Relaxed surfaces of Cr3Al8Te16 (P-3m1)

Miller indices refer to the conventional cell with roughly a = 8.2 Å, c = 14.0 Å. A slab's termination, or an adsorbate's site, needn't be the most stable one. Unless it was free, the lattice is the bulk crystal's, which may come from another functional.

A (0001) slab (8 Al, 3 Cr and 16 Te atoms, net moment 10 μB), relaxed in r2SCAN+rVV10:
27
Lattice="8.2422 0 0 -4.1211 7.138 0 0 0 24.8731" pbc="T T F"
Te 0 4.759 7.14
Te 2.039 1.177 7.302
Te 6.203 1.177 7.302
Te 4.121 4.783 7.302
Al 4.121 2.379 8.433
Al 0 2.458 8.502
Al -1.993 5.909 8.502
Al 1.993 5.909 8.502
Te 0 2.331 11.034
Te 4.121 2.379 11.01
Te -2.102 5.972 11.034
Te 2.102 5.972 11.034
Cr 4.121 0 12.437
Cr -2.061 3.569 12.437
Cr 2.061 3.569 12.437
Te 2.019 1.166 13.839
Te 6.223 1.166 13.839
Te 4.121 4.807 13.839
Te 0 4.759 13.863
Al 2.128 1.229 16.371
Al 6.114 1.229 16.371
Al 4.121 4.68 16.371
Al 0 4.759 16.44
Te 0 2.354 17.571
Te -2.082 5.961 17.571
Te 2.082 5.961 17.571
Te 4.121 2.379 17.733
